Relaxed structures from a DFT study of interstitial H in amorphous Ga-Zn oxide (Ga:Zn = 2:1)

They can include metastable forms and reference structures, such as a clean host or a free molecule. Learned potentials proposed many of the starting structures, and made any amorphous part.

A periodic cell (Ga48HO96Zn24, charge +1), relaxed in r2SCAN:
169
Lattice="12.8389 0 0 0 12.8389 0 0 0 12.8389" pbc="T T T"
O 1.455 4.002 0.074
Zn 9.278 7.795 0.066
Zn 4.438 8.195 0.248
O 11.225 10.741 0.154
Ga 12.467 3.983 0.311
O 11.825 2.212 0.439
O 0.674 12.563 0.39
O 4.798 6.318 0.619
O 5.868 9.521 0.597
O 5.266 12.249 0.576
O 6.887 4.54 0.813
Ga 10.088 1.401 0.889
Zn 2.788 2.807 0.929
Zn 3.462 11.328 0.933
O 9.265 12.51 0.924
O 7.713 7.593 1.273
O 3.194 9.262 1.33
Ga 7.215 2.765 1.353
O 10.758 8.056 1.403
Ga 12.808 0.991 1.487
Ga 11.943 6.666 1.457
Ga 1.415 8.844 1.608
O 9.007 2.674 1.692
Ga 11.29 9.807 1.736
O 11.682 4.851 1.778
Ga 7.371 5.929 1.977
Ga 6.97 9.103 2.029
O 1.36 1.976 2.128
O 3.958 3.785 2.205
Ga 4.402 5.594 2.228
O 0.771 7.153 2.169
O 0.209 10.1 2.322
O 7.416 10.896 2.372
O 11.235 0.76 2.46
Zn 10.125 4.02 2.64
Ga 9.005 11.791 2.619
Zn 5.802 11.905 2.718
O 8.976 5.59 2.787
O 6.351 2.136 2.941
O 3.883 11.586 2.918
O 10.229 10.517 3.047
O 5.997 5.807 3.179
Zn 3.934 9.471 3.194
O 3.346 6.568 3.324
Ga 1.6 6.137 3.499
O 5.735 8.944 3.459
Ga 4.794 2.94 3.636
O 8.812 0.361 3.835
Ga 1.75 2.558 3.783
O 2.188 9.264 3.906
O 3.421 1.695 4.027
O 1.348 4.381 4.008
Ga 0.858 10.556 4.026
Ga 10.5 1.251 4.104
O 8.403 8.417 4.1
Ga 9.195 6.742 4.192
O 10.221 3.03 4.287
O 1.419 12.298 4.324
Ga 3.255 12.675 4.311
Ga 7.211 1.162 4.399
O 10.883 7.454 4.359
O 5.988 12.633 4.603
Zn 10.267 9.473 4.726
Zn 5.108 6.029 4.89
Ga 6.843 8.859 4.945
O 4.905 4.036 5.1
O 0.921 6.762 5.104
O 12.292 10.127 5.106
O 0.757 2.308 5.306
O 11.322 0.472 5.512
Zn 2.356 8.078 5.454
Zn 8.916 3.633 5.565
O 8.744 5.631 5.622
Ga 12.002 6.72 5.562
Zn 0.383 0.465 5.733
O 7.364 2.422 5.683
Ga 0.612 4.093 5.775
O 6.391 7.345 6.002
O 6.996 10.358 5.968
O 11.807 4.957 6.125
O 3.756 6.862 6.078
O 3.783 12.303 6.055
Ga 5.58 11.573 6.269
O 4.53 9.855 6.498
H 3.572 10.027 6.538
O 10.03 10.301 6.489
Zn 5.802 3.299 6.597
Zn 10.82 11.938 6.618
O 1.757 9.348 6.731
Ga 12.739 9.425 6.707
Ga 7.856 6.574 6.938
O 1.808 4.417 7.12
O 11.887 7.792 7.073
Zn 4.942 8.111 7.163
Ga 3.183 5.661 7.316
O 8.839 8.063 7.308
Zn 8.338 10.018 7.318
O 1.134 0.032 7.447
O 9.573 3.373 7.423
Ga 2.973 12.791 7.662
Ga 10.876 4.589 7.784
O 4.366 4.418 7.971
O 5.885 12.323 7.984
O 3.676 1.566 8.124
Ga 10.429 7.816 8.203
O 12.684 10.207 8.333
O 6.526 2.916 8.395
O 7.467 5.564 8.385
Zn 2.824 3.185 8.489
O 11.367 12.401 8.513
O 2.254 6.622 8.602
Zn 1.768 9.832 8.567
Zn 5.47 1.311 8.746
Ga 8.353 2.828 8.686
O 12.399 4.221 8.683
O 10.184 6.054 8.782
O 4.888 7.227 8.835
O 2.799 11.538 9.027
Zn 5.843 4.717 9.122
Ga 0.837 5.515 9.095
O 7.785 10.493 9.118
Ga 0.439 12.549 9.133
O 8.476 1.086 9.36
O 10.369 9.1 9.552
Ga 11.392 10.671 9.6
Ga 10.187 0.474 9.671
Ga 6.497 11.728 9.67
O 11.126 2.024 9.84
Zn 0.115 2.734 9.865
O 1.782 4.049 9.958
Ga 8.56 5.849 9.978
O 12.645 6.785 9.996
Ga 3.333 7.445 10.012
O 7.823 7.73 10.034
O 2.53 9.107 10.131
O 1.073 1.093 10.162
O 8.827 3.936 10.162
Ga 6.081 7.38 10.268
Ga 8.641 9.359 10.281
O 5.778 0.586 10.541
Ga 3.46 10.675 10.561
O 0.053 11.298 10.575
O 10.136 11.719 10.628
O 5.307 10.698 10.723
O 6.449 5.576 10.816
Ga 10.188 3.043 11.056
Ga 11.375 6.052 11.122
O 4.719 8.005 11.234
Zn 7.701 1.018 11.356
O 2.423 6.511 11.365
O 11.539 4.205 11.503
O 9.623 6.427 11.498
Ga 2.524 4.694 11.565
Zn 0.841 7.662 11.553
O 7.616 11.829 11.606
Zn 1.91 0.439 11.768
O 4.198 4.009 11.777
O 9.45 1.652 11.971
O 2.697 11.444 12.019
O 8.841 9.541 12.097
Ga 5.056 0.951 12.291
Ga 9.473 11.314 12.316
Ga 5.574 5.014 12.365
Ga 0.18 10.967 12.401
Ga 6.193 10.966 12.405
O 3.349 1.398 12.619
O 12.469 6.42 12.571
O 6.547 1.932 12.728
O 0.741 9.199 12.712

A periodic cell (Ga48HO96Zn24, charge +1), relaxed in HSE06:
169
Lattice="12.8389 0 0 0 12.8389 0 0 0 12.8389" pbc="T T T"
O 1.432 4.001 0.068
Zn 9.277 7.801 0.073
O 11.226 10.729 0.15
Zn 4.445 8.197 0.244
Ga 12.455 3.977 0.322
O 11.817 2.212 0.44
O 0.659 12.561 0.373
O 4.802 6.324 0.634
O 5.879 9.519 0.586
O 5.27 12.239 0.57
O 6.873 4.539 0.823
Ga 10.086 1.401 0.886
Zn 2.81 2.822 0.894
Zn 3.472 11.328 0.926
O 9.283 12.504 0.916
O 7.72 7.597 1.294
O 3.192 9.266 1.331
Ga 7.211 2.765 1.353
O 10.771 8.056 1.399
Ga 12.811 0.993 1.474
Ga 11.954 6.669 1.459
Ga 1.415 8.848 1.598
O 9.002 2.673 1.681
Ga 11.298 9.805 1.734
O 11.674 4.86 1.772
Ga 7.362 5.932 1.982
Ga 6.965 9.109 2.024
O 1.364 1.974 2.109
O 3.957 3.785 2.214
Ga 4.403 5.589 2.233
O 0.779 7.159 2.167
O 0.214 10.092 2.325
O 11.242 0.765 2.45
O 7.423 10.897 2.363
Zn 10.113 4.024 2.635
Ga 9.012 11.789 2.607
Zn 5.812 11.9 2.742
O 8.958 5.588 2.802
O 6.354 2.133 2.943
O 3.893 11.593 2.926
O 10.229 10.513 3.033
O 5.991 5.817 3.179
Zn 3.931 9.486 3.19
O 3.343 6.547 3.33
Ga 1.598 6.137 3.496
O 5.742 8.96 3.457
Ga 4.793 2.929 3.631
O 8.822 0.36 3.818
Ga 1.751 2.562 3.758
O 2.197 9.267 3.923
O 3.416 1.692 4.018
O 1.338 4.38 3.991
Ga 0.86 10.544 4.028
Ga 10.51 1.246 4.093
O 8.409 8.412 4.126
Ga 9.194 6.74 4.199
O 10.227 3.021 4.275
O 1.425 12.281 4.331
Ga 3.251 12.674 4.315
Ga 7.228 1.16 4.394
O 10.882 7.438 4.364
O 6.01 12.635 4.617
Zn 10.266 9.478 4.723
Zn 5.098 6.016 4.892
Ga 6.841 8.854 4.943
O 4.924 4.019 5.092
O 0.917 6.757 5.095
O 12.299 10.111 5.105
O 0.762 2.31 5.28
O 11.327 0.464 5.497
Zn 2.347 8.073 5.465
Zn 8.943 3.631 5.569
O 8.745 5.635 5.631
Ga 12.004 6.716 5.562
Zn 0.389 0.473 5.727
O 7.392 2.418 5.671
Ga 0.622 4.089 5.759
O 6.391 7.344 6.001
O 6.974 10.346 5.973
O 11.824 4.955 6.129
O 3.753 6.854 6.085
O 3.79 12.319 6.058
Ga 5.577 11.574 6.279
O 4.519 9.864 6.529
O 10.01 10.328 6.473
Zn 5.831 3.283 6.578
H 3.564 10.024 6.566
Zn 10.805 11.961 6.635
Ga 12.741 9.421 6.705
O 1.748 9.328 6.753
Ga 7.858 6.582 6.937
O 1.829 4.394 7.089
O 11.876 7.798 7.063
Zn 4.941 8.105 7.158
Ga 3.178 5.654 7.317
O 8.828 8.071 7.327
Zn 8.33 10.026 7.313
O 9.586 3.384 7.434
O 1.133 0.034 7.451
Ga 2.97 12.792 7.666
Ga 10.893 4.594 7.785
O 4.367 4.42 7.969
O 5.904 12.322 7.987
O 3.677 1.552 8.152
Ga 10.426 7.827 8.194
O 12.658 10.227 8.314
O 6.54 2.911 8.383
O 7.469 5.585 8.392
Zn 2.831 3.188 8.464
O 11.356 12.423 8.522
O 2.247 6.607 8.599
Zn 1.74 9.861 8.579
Ga 8.364 2.835 8.688
O 12.412 4.234 8.686
Zn 5.478 1.305 8.754
O 10.186 6.063 8.758
O 4.878 7.231 8.837
O 2.817 11.529 9.017
Zn 5.856 4.709 9.103
Ga 0.839 5.521 9.123
O 7.782 10.485 9.127
Ga 0.415 12.565 9.126
O 8.488 1.103 9.366
O 10.36 9.11 9.541
Ga 11.38 10.681 9.595
Ga 10.189 0.493 9.692
Ga 6.494 11.717 9.671
O 11.124 2.042 9.854
Zn 0.117 2.739 9.869
O 1.788 4.05 9.959
Ga 8.588 5.864 9.956
O 12.638 6.784 10.007
Ga 3.329 7.451 10.002
O 7.806 7.714 10.061
O 2.527 9.107 10.121
O 1.059 1.089 10.161
O 8.828 3.952 10.159
Ga 6.065 7.352 10.272
Ga 8.633 9.341 10.276
O 5.789 0.576 10.547
Ga 3.46 10.669 10.553
O 0.049 11.293 10.559
O 10.145 11.734 10.633
O 5.305 10.701 10.724
O 6.386 5.553 10.82
Ga 10.179 3.057 11.061
Ga 11.382 6.058 11.145
O 4.711 8.007 11.227
O 2.419 6.507 11.345
Zn 7.703 1.01 11.365
O 11.521 4.216 11.524
O 9.632 6.442 11.483
Ga 2.504 4.697 11.571
Zn 0.845 7.667 11.553
O 7.62 11.82 11.61
Zn 1.914 0.428 11.761
O 4.148 3.994 11.888
O 9.45 1.662 11.97
O 2.704 11.437 12.009
O 8.852 9.539 12.084
Ga 5.062 0.937 12.293
Ga 9.477 11.307 12.309
Ga 5.55 5.009 12.382
Ga 0.169 10.969 12.387
Ga 6.193 10.966 12.399
O 3.356 1.376 12.616
O 12.476 6.434 12.577
O 6.544 1.922 12.738
O 0.746 9.21 12.709

A periodic cell (Ga48HO96Zn24, charge -1), relaxed in r2SCAN:
169
Lattice="12.8389 0 0 0 12.8389 0 0 0 12.8389" pbc="T T T"
O 6.518 1.971 0.042
O 1.391 4.035 0.096
Zn 9.316 7.794 0.07
Zn 4.463 8.266 0.186
O 11.226 10.688 0.163
Ga 12.414 3.973 0.357
O 5.903 9.618 0.364
O 11.79 2.201 0.467
O 0.616 12.577 0.454
O 5.195 12.3 0.551
O 4.839 6.401 0.662
Ga 10.052 1.442 0.917
O 6.91 4.618 0.852
Zn 3.47 11.255 0.939
Zn 2.754 2.913 1.001
O 9.398 12.521 0.994
O 7.74 7.645 1.255
Ga 7.227 2.849 1.422
O 3.275 9.267 1.367
Ga 11.964 6.683 1.505
O 10.756 8.049 1.451
Ga 12.779 1.008 1.56
Ga 1.499 8.874 1.742
O 9.013 2.719 1.777
O 11.669 4.867 1.827
Ga 6.935 9.206 1.825
Ga 11.274 9.807 1.77
Ga 7.357 6.022 2.023
O 1.283 2.075 2.179
O 0.794 7.153 2.206
O 3.926 3.883 2.27
Ga 4.41 5.691 2.273
O 0.188 10.136 2.319
O 7.397 10.961 2.309
Zn 5.767 12.013 2.546
O 11.239 0.827 2.558
Ga 8.991 11.81 2.648
Zn 10.105 4.079 2.719
O 8.952 5.65 2.847
O 3.856 11.602 2.903
O 6.345 2.236 3.007
O 10.19 10.507 3.075
O 6.001 5.792 3.236
O 5.814 8.854 3.24
O 3.354 6.625 3.394
Zn 4.029 9.565 3.455
Ga 1.615 6.172 3.561
Ga 4.773 3.014 3.678
Ga 1.725 2.597 3.836
O 2.131 9.281 3.798
O 8.791 0.381 3.87
O 3.401 1.737 4.027
Ga 0.826 10.603 4.019
O 1.378 4.422 4.091
Ga 10.464 1.291 4.166
Ga 3.203 12.706 4.25
Ga 9.165 6.778 4.279
O 8.404 8.446 4.327
O 1.355 12.367 4.27
Ga 7.177 1.175 4.402
O 10.188 3.07 4.359
O 10.887 7.437 4.394
O 5.935 12.656 4.463
Zn 10.193 9.47 4.759
Ga 6.676 8.959 4.911
Zn 5.124 6.054 4.966
O 0.942 6.82 5.146
O 12.262 10.187 5.089
O 4.887 4.055 5.176
O 0.776 2.357 5.389
Zn 2.413 8.171 5.431
O 4.796 9.66 5.541
O 11.281 0.512 5.583
Zn 8.845 3.639 5.612
Ga 12.029 6.756 5.6
Zn 0.352 0.501 5.747
O 7.329 2.387 5.733
O 8.724 5.62 5.679
Ga 0.673 4.147 5.865
O 7.171 10.493 5.895
O 6.375 7.359 6.021
Ga 5.515 11.454 5.975
O 3.719 12.222 5.955
O 3.74 6.903 6.127
O 11.854 4.993 6.19
O 10.183 10.241 6.594
Zn 5.731 3.214 6.662
O 1.675 9.386 6.66
Ga 12.654 9.51 6.715
Zn 10.836 11.955 6.689
Ga 7.802 6.589 6.955
O 11.904 7.828 7.11
Zn 4.902 8.303 7.066
O 1.841 4.495 7.23
Zn 8.408 9.962 7.244
O 1.16 0.085 7.422
O 9.579 3.358 7.44
O 8.844 8.027 7.371
Ga 3.296 5.745 7.457
Ga 3.01 12.771 7.574
Ga 10.891 4.562 7.802
O 5.665 12.174 7.799
O 4.388 4.378 8.027
O 3.764 1.529 8.054
Ga 10.448 7.809 8.226
H 5.224 9.565 8.257
O 6.53 2.803 8.421
O 7.439 5.568 8.418
O 12.747 10.249 8.377
Zn 2.877 3.131 8.496
Zn 1.829 9.681 8.479
O 11.406 12.386 8.551
Ga 8.363 2.789 8.696
O 12.403 4.137 8.708
O 2.221 6.653 8.661
O 4.799 7.132 8.747
Zn 5.519 1.088 8.846
O 10.217 6.036 8.791
Ga 6.013 10.806 8.969
O 2.642 11.568 9.02
Ga 0.864 5.437 9.073
O 7.792 10.391 9.075
Ga 0.62 12.39 9.138
Zn 5.898 4.553 9.176
O 8.519 1.079 9.363
O 10.393 9.089 9.577
Ga 10.208 0.444 9.69
Ga 11.419 10.676 9.651
Zn 0.129 2.624 9.838
O 11.132 1.992 9.949
O 1.825 4.006 9.981
Ga 8.604 5.85 9.957
O 12.691 6.704 10.028
Ga 3.329 7.449 10.035
O 8.826 3.944 10.149
Ga 6.044 7.253 10.146
O 7.795 7.678 10.063
O 2.504 9.112 10.132
O 1.116 1.025 10.169
Ga 8.645 9.31 10.293
Ga 3.314 10.73 10.579
O 5.17 10.853 10.629
O 0.077 11.254 10.646
O 5.673 0.836 10.707
O 10.149 11.703 10.657
O 6.354 5.5 10.832
Ga 10.144 3.031 11.099
Ga 11.393 6.035 11.144
O 4.763 8.012 11.159
Zn 7.595 0.974 11.322
O 2.462 6.514 11.423
O 9.642 6.441 11.484
O 11.476 4.208 11.57
Ga 2.494 4.691 11.6
Zn 0.862 7.642 11.629
O 7.716 11.901 11.802
Zn 1.846 0.48 11.866
O 9.326 1.717 12.038
O 4.133 3.993 12.004
O 8.883 9.519 12.088
O 2.604 11.452 12.067
Ga 6.155 11.146 12.241
Ga 4.973 1.127 12.376
Ga 5.548 5.034 12.436
Ga 9.464 11.32 12.351
Ga 0.203 10.935 12.475
O 12.449 6.442 12.607
O 3.245 1.421 12.781
O 0.807 9.177 12.797

A periodic cell (Ga48HO96Zn24, charge -1), relaxed in HSE06:
169
Lattice="12.8389 0 0 0 12.8389 0 0 0 12.8389" pbc="T T T"
O 6.513 1.959 0.06
O 1.379 4.035 0.092
Zn 9.312 7.801 0.075
Zn 4.471 8.262 0.192
O 11.226 10.68 0.162
Ga 12.408 3.973 0.363
O 5.913 9.615 0.362
O 0.604 12.574 0.44
O 11.785 2.205 0.471
O 5.197 12.29 0.548
O 4.833 6.395 0.67
Ga 10.05 1.445 0.915
O 6.895 4.617 0.859
Zn 3.478 11.246 0.936
Zn 2.76 2.913 0.982
O 9.415 12.52 0.986
O 7.741 7.649 1.269
Ga 7.223 2.85 1.425
O 10.766 8.05 1.447
O 3.271 9.27 1.367
Ga 12.778 1.007 1.547
Ga 11.969 6.685 1.507
Ga 1.502 8.876 1.744
O 9.009 2.721 1.766
O 11.665 4.875 1.824
Ga 6.934 9.211 1.829
Ga 11.28 9.806 1.768
Ga 7.349 6.023 2.023
O 1.287 2.06 2.171
O 0.795 7.156 2.206
O 3.927 3.874 2.274
Ga 4.407 5.679 2.275
O 0.19 10.13 2.323
O 7.407 10.965 2.296
O 11.243 0.833 2.549
Ga 8.999 11.811 2.636
Zn 5.774 12.009 2.554
Zn 10.094 4.082 2.715
O 8.936 5.65 2.856
O 3.864 11.609 2.912
O 6.348 2.235 3.012
O 10.189 10.505 3.062
O 5.993 5.806 3.23
O 5.822 8.878 3.247
O 3.345 6.599 3.392
Zn 4.029 9.584 3.474
Ga 1.608 6.163 3.553
Ga 4.772 3.003 3.675
Ga 1.724 2.595 3.821
O 2.131 9.276 3.802
O 8.797 0.38 3.856
O 3.396 1.733 4.024
Ga 0.825 10.591 4.022
O 1.365 4.415 4.075
Ga 10.47 1.286 4.157
O 10.189 3.062 4.348
Ga 9.159 6.776 4.285
O 8.405 8.442 4.342
O 1.364 12.346 4.282
Ga 3.203 12.704 4.256
Ga 7.189 1.173 4.4
O 10.881 7.42 4.401
O 5.953 12.655 4.472
Zn 10.194 9.473 4.754
Ga 6.679 8.961 4.916
Zn 5.121 6.047 4.965
O 0.932 6.803 5.135
O 12.266 10.168 5.086
O 4.905 4.043 5.166
O 0.778 2.357 5.371
Zn 2.394 8.155 5.435
O 4.796 9.67 5.545
O 11.284 0.502 5.567
Zn 8.867 3.636 5.617
Ga 12.026 6.748 5.6
Zn 0.356 0.506 5.742
O 7.348 2.382 5.725
O 8.718 5.622 5.684
Ga 0.678 4.143 5.852
O 7.163 10.485 5.905
O 6.377 7.359 6.018
Ga 5.519 11.456 5.982
O 3.727 12.24 5.962
O 3.737 6.896 6.13
O 11.864 4.988 6.192
Zn 5.755 3.208 6.649
O 10.177 10.261 6.584
O 1.658 9.354 6.675
Ga 12.648 9.502 6.713
Zn 10.827 11.976 6.711
Ga 7.804 6.596 6.954
O 11.89 7.828 7.1
Zn 4.902 8.295 7.059
O 1.858 4.473 7.203
Zn 8.412 9.967 7.246
O 1.158 0.084 7.424
Ga 3.286 5.735 7.449
O 8.839 8.03 7.384
O 9.591 3.367 7.451
Ga 3.004 12.776 7.576
Ga 10.904 4.566 7.805
O 5.679 12.17 7.802
O 4.393 4.384 8.019
O 3.76 1.52 8.076
Ga 10.446 7.814 8.223
H 5.21 9.569 8.271
O 6.542 2.804 8.414
O 7.442 5.583 8.421
O 12.725 10.269 8.359
Zn 2.884 3.141 8.475
Zn 1.807 9.72 8.484
O 11.405 12.406 8.564
Ga 8.371 2.794 8.7
O 12.415 4.151 8.71
O 2.22 6.633 8.659
O 10.219 6.041 8.777
O 4.796 7.138 8.754
Zn 5.521 1.088 8.852
Ga 6.014 10.804 8.969
O 2.643 11.573 9.018
Ga 0.864 5.444 9.103
O 7.786 10.378 9.081
Ga 0.606 12.403 9.136
Zn 5.906 4.555 9.163
O 8.535 1.092 9.367
O 10.389 9.098 9.566
Ga 11.412 10.684 9.649
Ga 10.216 0.461 9.709
Zn 0.129 2.631 9.844
Ga 8.618 5.86 9.942
O 11.131 2.01 9.962
O 1.825 4.008 9.983
O 12.683 6.705 10.04
Ga 3.329 7.452 10.025
O 8.826 3.956 10.148
O 7.785 7.668 10.078
O 2.517 9.116 10.113
O 1.102 1.023 10.17
Ga 6.035 7.243 10.154
Ga 8.643 9.294 10.287
Ga 3.319 10.729 10.571
O 5.173 10.857 10.627
O 0.076 11.244 10.635
O 5.682 0.843 10.714
O 10.16 11.716 10.662
O 6.318 5.491 10.834
Ga 10.136 3.045 11.103
Ga 11.395 6.041 11.162
O 4.756 8.006 11.161
Zn 7.597 0.969 11.333
O 2.455 6.511 11.404
O 9.647 6.456 11.472
O 11.459 4.219 11.589
Ga 2.484 4.694 11.602
Zn 0.865 7.642 11.639
O 7.717 11.895 11.812
Zn 1.853 0.468 11.86
O 9.328 1.729 12.038
O 4.109 4 12.041
O 8.892 9.52 12.074
O 2.615 11.448 12.058
Ga 6.156 11.142 12.239
Ga 9.467 11.317 12.345
Ga 4.978 1.114 12.38
Ga 5.534 5.034 12.442
Ga 0.194 10.933 12.466
O 12.452 6.447 12.614
O 3.253 1.416 12.768
O 0.809 9.185 12.801

A periodic cell (Ga48HO96Zn24, charge +1), relaxed in r2SCAN:
169
Lattice="12.8389 0 0 0 12.8389 0 0 0 12.8389" pbc="T T T"
O 1.428 4.044 0.086
Zn 9.255 7.821 0.056
O 11.232 10.79 0.226
Ga 12.437 3.942 0.274
Zn 4.405 8.223 0.272
O 11.839 2.171 0.393
O 0.725 12.541 0.439
O 5.24 12.312 0.529
O 4.759 6.353 0.666
O 5.805 9.576 0.653
O 6.895 4.627 0.814
Ga 10.072 1.403 0.88
Zn 3.324 11.463 0.911
O 9.211 12.516 0.926
Zn 2.727 2.861 1.001
Ga 7.249 2.87 1.339
Ga 11.86 6.67 1.342
O 7.677 7.632 1.255
O 3.112 9.227 1.338
O 10.717 8.089 1.423
Ga 1.351 8.781 1.435
Ga 12.799 0.983 1.492
O 9.034 2.714 1.678
O 11.658 4.862 1.721
Ga 11.31 9.82 1.779
Ga 7.34 5.99 2
O 0.687 7.131 2.066
Ga 6.944 9.119 2.058
O 1.312 1.993 2.17
O 3.888 3.89 2.243
Ga 4.333 5.703 2.305
O 11.195 0.776 2.431
O 0.269 10.019 2.36
O 7.404 10.893 2.385
Zn 5.794 12.016 2.458
Zn 10.109 4.06 2.644
Ga 8.98 11.8 2.63
O 8.954 5.63 2.796
O 3.84 11.591 2.777
O 6.401 2.41 2.94
Zn 3.943 9.598 3.108
O 10.246 10.556 3.065
O 5.95 5.9 3.207
O 3.136 6.633 3.303
Ga 1.415 6.021 3.363
O 5.688 8.908 3.47
Ga 4.772 3.015 3.626
O 8.736 0.392 3.819
Ga 1.723 2.477 3.854
O 1.255 4.32 4.002
Ga 0.959 10.663 4
Ga 10.441 1.282 4.067
O 3.441 1.752 4.068
O 8.343 8.405 4.087
O 5.692 0.053 4.172
Ga 9.176 6.747 4.226
O 2.404 9.502 4.23
Ga 7.099 1.22 4.306
O 10.184 3.061 4.292
O 1.617 12.37 4.332
Ga 3.602 12.703 4.299
O 10.844 7.499 4.432
Zn 10.264 9.453 4.686
Ga 6.793 8.828 4.946
Zn 5.347 5.927 5.036
O 0.876 6.768 4.984
O 4.918 4.036 5.14
Zn 2.552 7.777 5.081
O 12.412 10.264 5.152
O 11.342 0.467 5.396
O 0.759 2.305 5.403
Zn 8.842 3.584 5.578
O 8.712 5.603 5.624
Ga 12.021 6.81 5.617
Zn 0.395 0.408 5.684
O 7.305 2.355 5.707
Ga 0.552 4.097 5.79
H 2.149 9.69 5.897
O 6.796 10.291 6.039
O 3.865 6.798 6.086
O 6.455 7.312 6.066
O 3.897 12.101 6.097
O 11.794 5.039 6.178
O 9.905 10.334 6.327
Zn 10.678 11.985 6.48
Zn 5.73 3.204 6.649
O 1.768 9.146 6.631
Ga 12.759 9.58 6.787
Ga 5.367 11.153 6.839
Ga 7.944 6.554 7.001
O 11.939 7.926 7.104
O 1.714 4.501 7.159
Ga 3.18 5.644 7.317
Zn 5.043 7.951 7.296
O 8.915 8.053 7.331
Zn 8.323 9.999 7.299
O 1.185 0.04 7.392
O 9.527 3.362 7.429
Ga 3.008 0.037 7.545
O 4.485 9.706 7.537
Ga 10.856 4.547 7.804
O 3.774 1.622 7.956
O 4.338 4.378 7.951
Zn 2.651 9.731 8.193
O 5.912 12.324 8.154
Ga 10.494 7.793 8.254
O 6.486 2.958 8.448
O 7.496 5.547 8.424
O 0.045 10.438 8.353
O 10.997 12.26 8.355
Zn 2.871 3.154 8.56
O 2.281 6.595 8.621
Ga 8.304 2.857 8.715
O 12.376 4.072 8.666
Zn 5.488 1.324 8.82
O 10.21 6.03 8.813
Ga 0.853 5.392 8.991
O 4.934 6.973 8.96
O 2.784 11.62 9.021
Zn 5.789 4.827 9.117
O 7.824 10.495 9.107
Ga 0.872 12.168 9.121
O 8.378 1.112 9.406
O 10.449 9.135 9.538
Ga 11.383 10.778 9.51
Ga 10.079 0.419 9.587
Zn 0.105 2.477 9.659
O 11.091 1.922 9.825
Ga 6.584 11.74 9.79
O 12.649 6.681 9.882
O 1.196 0.968 10.047
O 1.795 3.996 9.95
Ga 3.344 7.398 10.044
O 7.832 7.765 10.03
O 2.588 9.107 10.001
Ga 8.509 5.829 10.055
O 8.848 3.927 10.178
Ga 8.705 9.377 10.262
Ga 6.108 7.408 10.359
O 5.716 0.654 10.614
Ga 3.464 10.648 10.571
O 12.824 11.36 10.605
O 5.297 10.709 10.741
O 10.119 11.733 10.664
O 6.508 5.605 10.884
Ga 10.21 2.988 11.032
Ga 11.34 6.012 11.021
O 4.711 8.048 11.259
Zn 7.66 1.08 11.391
O 2.396 6.531 11.399
Zn 0.776 7.664 11.398
O 11.5 4.198 11.501
O 9.611 6.445 11.496
Ga 2.494 4.701 11.555
O 7.565 11.847 11.58
O 4.197 4.066 11.743
Zn 1.891 0.488 11.765
O 9.415 1.669 11.994
O 2.668 11.459 11.977
O 8.849 9.568 12.087
Ga 5.016 1.057 12.313
Ga 9.488 11.328 12.334
Ga 5.551 5.06 12.4
Ga 0.142 10.996 12.387
Ga 6.144 10.983 12.414
O 12.384 6.513 12.46
O 0.7 9.207 12.593
O 3.298 1.439 12.695
O 6.525 2.005 12.763
